Relaxed structures from a DFT study of Mo(CO)6 adsorbed on bare bixbyite Y2O3(111)

They can include metastable forms and reference structures, such as a clean host or a free molecule. Learned potentials proposed many of the starting structures, and made any amorphous part.

A slab (C6MoO78Y48), relaxed in r2SCAN+rVV10 with the first 40 atoms held:
133
Lattice="14.9658 0 0 -7.4829 12.9608 0 0 0 29" pbc="T T F"
O -0.028 6.558 5
O -1.793 9.699 5
O 1.81 9.658 5.001
O 3.585 6.307 5.317
O -3.818 6.697 5.316
O 0.222 12.912 5.317
O 9.199 3.11 5.449
O 7.665 6.412 5.45
O 10.955 0.029 5.457
O 5.573 3.434 5.451
O 2.027 3.454 5.459
O 9.457 9.473 5.458
Y 7.277 2.026 5.811
Y 9.565 5.29 5.811
Y 5.596 5.64 5.811
Y -0.003 8.639 5.75
Y -1.866 5.791 5.893
Y 3.393 8.45 5.894
Y -1.538 11.675 5.894
Y 11.103 2.109 6.04
Y 3.754 2.286 6.041
Y 1.62 5.535 6.039
Y 7.582 8.562 6.041
Y -3.504 8.785 6.039
Y 1.873 11.597 6.039
Y 0.318 2.337 6.259
Y -5.621 11.512 6.259
Y 5.294 12.068 6.259
O 1.976 0.774 6.368
O 13.301 1.325 6.368
O 7.161 10.857 6.368
O 5.379 0.816 6.641
O 11.563 4.25 6.64
O 5.496 7.889 6.642
O -0.355 4.382 6.806
O 3.86 10.463 6.805
O -3.515 11.072 6.805
O -1.696 7.598 7.076
O 1.743 7.694 7.076
O -0.058 10.624 7.076
O 7.559 2.28 7.971
O 5.698 5.278 7.968
O 9.215 5.405 7.978
O 11.003 1.903 8.215
O 3.624 2.472 8.208
O 7.817 8.577 8.214
O 2.006 5.125 8.347
O 0.286 2.117 8.443
O -4.049 8.643 8.363
O -5.802 11.649 8.444
O 2.036 12.136 8.358
O 5.504 12.166 8.445
Y 5.579 1.332 8.804
Y 13.133 1.415 8.82
Y 11.009 4.168 8.816
Y 5.839 7.456 8.815
Y 7.169 10.671 8.837
Y 2.135 0.878 8.852
Y 0.01 4.332 9.016
Y 7.479 4.315 9.011
Y -3.742 10.788 9.028
Y 3.728 10.797 9.027
Y 9.108 1.178 9.218
Y 3.957 4.471 9.192
Y 1.856 7.239 9.193
Y 9.372 7.296 9.206
Y -2.137 7.741 9.213
Y 0.303 10.923 9.209
O -0.267 6.528 9.59
O 1.98 9.449 9.606
O -1.694 9.93 9.608
O -2.009 3.519 9.7
O 5.443 9.472 9.68
O -3.442 12.937 9.686
O 7.146 0.073 9.809
O 3.973 6.721 9.828
O 11.323 6.144 9.861
O 5.769 3.228 10.036
O 9.282 3.357 10.043
O 7.4 6.359 10.048
O 13.223 0.966 10.968
O 1.691 1.063 10.978
O 7.533 10.982 10.966
O -3.972 10.5 11.248
O 0.281 4.283 11.272
O 3.398 4.33 11.303
O 3.604 11.139 11.251
O 9.471 0.756 11.398
O 9.547 7.842 11.388
O 1.674 7.319 11.582
O -1.953 7.798 11.634
O 0.301 10.767 11.591
Y -0.223 6.358 11.778
Y 2.159 9.531 11.816
Y -1.852 10.059 11.796
Y 7.375 0.064 11.98
Y -1.597 3.032 11.96
Y 3.803 6.469 12.025
Y 11.064 6.469 12.036
Y 5.584 9.991 11.994
Y -3.981 12.813 11.999
Y 11.561 0.187 12.147
Y 1.885 2.886 12.186
Y 9.35 2.998 12.205
Y 5.39 3.33 12.201
Y 7.614 6.608 12.217
Y 9.002 9.936 12.162
Y -7.474 12.956 12.287
O 9.332 5.208 12.519
O 3.996 8.571 12.547
O 7.291 2.222 12.564
O 5.73 5.503 12.57
O -1.978 12.107 12.565
O 3.811 1.934 12.726
O 11.395 2.375 12.694
O 7.238 8.688 12.713
O -1.979 5.188 12.939
O 0.007 2.081 13.037
O -5.696 11.906 13.041
O 5.664 11.946 13.025
O 2.305 5.028 13.873
C -2.002 5.964 14.04
O 0.642 8.976 14.007
C 1.307 5.442 14.35
O -3.072 6.573 14.259
C 0.303 7.986 14.526
Mo -0.182 6.237 15.349
C -0.778 4.334 15.981
O -1.124 3.29 16.27
C -1.549 7.165 16.663
C 1.22 6.477 16.801
O -2.235 7.698 17.394
O 2.022 6.614 17.607

A slab (C6MoO78Y48), relaxed in r2SCAN+rVV10 with the first 40 atoms held:
133
Lattice="14.9658 0 0 -7.4829 12.9608 0 0 0 29" pbc="T T F"
O -0.028 6.558 5
O -1.793 9.699 5
O 1.81 9.658 5.001
O 3.585 6.307 5.317
O -3.818 6.697 5.316
O 0.222 12.912 5.317
O 9.199 3.11 5.449
O 7.665 6.412 5.45
O 10.955 0.029 5.457
O 5.573 3.434 5.451
O 2.027 3.454 5.459
O 9.457 9.473 5.458
Y 7.277 2.026 5.811
Y 9.565 5.29 5.811
Y 5.596 5.64 5.811
Y -0.003 8.639 5.75
Y -1.866 5.791 5.893
Y 3.393 8.45 5.894
Y -1.538 11.675 5.894
Y 11.103 2.109 6.04
Y 3.754 2.286 6.041
Y 1.62 5.535 6.039
Y 7.582 8.562 6.041
Y -3.504 8.785 6.039
Y 1.873 11.597 6.039
Y 0.318 2.337 6.259
Y -5.621 11.512 6.259
Y 5.294 12.068 6.259
O 1.976 0.774 6.368
O 13.301 1.325 6.368
O 7.161 10.857 6.368
O 5.379 0.816 6.641
O 11.563 4.25 6.64
O 5.496 7.889 6.642
O -0.355 4.382 6.806
O 3.86 10.463 6.805
O -3.515 11.072 6.805
O -1.696 7.598 7.076
O 1.743 7.694 7.076
O -0.058 10.624 7.076
O 7.545 2.287 7.975
O 5.678 5.277 7.98
O 9.205 5.407 7.974
O 11 1.899 8.209
O 3.63 2.482 8.217
O 7.815 8.577 8.214
O 0.297 2.102 8.44
O 2.015 5.13 8.357
O -4.056 8.651 8.356
O -5.796 11.65 8.439
O 2.018 12.132 8.36
O 5.497 12.154 8.443
Y 2.14 0.875 8.816
Y 5.585 1.347 8.817
Y 13.133 1.405 8.848
Y 11.016 4.162 8.805
Y 5.846 7.463 8.81
Y 7.167 10.671 8.837
Y 0.01 4.318 9.011
Y 7.479 4.33 9.016
Y -3.733 10.786 9.011
Y 3.717 10.8 9.043
Y 9.113 1.191 9.189
Y 3.949 4.481 9.231
Y 1.831 7.243 9.211
Y 9.379 7.301 9.228
Y -2.141 7.732 9.184
Y 0.286 10.922 9.218
O -0.283 6.515 9.592
O 1.95 9.451 9.638
O -1.702 9.911 9.566
O -2.003 3.513 9.667
O 5.438 9.473 9.68
O -3.431 12.941 9.691
O 11.32 6.143 9.821
O 3.968 6.735 9.823
O 7.137 0.079 9.861
O 9.28 3.377 10.037
O 5.756 3.244 10.059
O 7.408 6.366 10.059
O 13.219 0.942 10.971
O 1.707 1.032 10.956
O 7.558 10.963 10.959
O 0.372 4.248 11.223
O 9.495 0.776 11.337
O -3.926 10.581 11.257
O 3.584 11.144 11.265
O 3.408 4.378 11.409
O 9.604 7.847 11.395
O -1.975 7.821 11.599
O 0.222 10.764 11.636
O 1.667 7.309 11.661
Y -0.301 6.283 11.775
Y -1.889 9.947 11.783
Y 2.149 9.532 11.864
Y -4.063 12.833 11.948
Y 7.557 0.104 12.006
Y -1.618 3.103 11.978
Y 11.21 6.343 11.995
Y 3.856 6.531 11.997
Y 5.601 10.003 11.993
Y 1.869 2.85 12.148
Y 11.547 0.187 12.211
Y 9.385 3.033 12.203
Y 5.411 3.347 12.228
Y 7.68 6.624 12.228
Y 9.028 9.924 12.167
Y 14.94 0.004 12.274
O 7.321 2.221 12.546
O 4.011 8.606 12.548
O -2.021 5.187 12.563
O 9.383 5.221 12.576
O 5.772 5.527 12.578
O 3.836 1.903 12.688
O 11.383 2.379 12.659
O 7.266 8.699 12.722
O -1.944 12.216 12.937
O 0.034 2.081 13.026
O -5.696 11.929 13.018
O 5.685 11.931 13.029
C -1.644 11.494 14.025
O -2.186 10.357 14.082
O 10.056 0.04 14.234
O 1.192 9.487 14.33
C 1.498 12.75 14.634
C 0.706 10.363 14.926
O 5.922 1.97 15.477
C 6.44 0.957 15.569
Mo -0.103 12.073 15.559
C -1.454 11.165 16.887
C 1.049 12.381 17.208
O -2.121 10.638 17.64
O 1.701 12.534 18.136
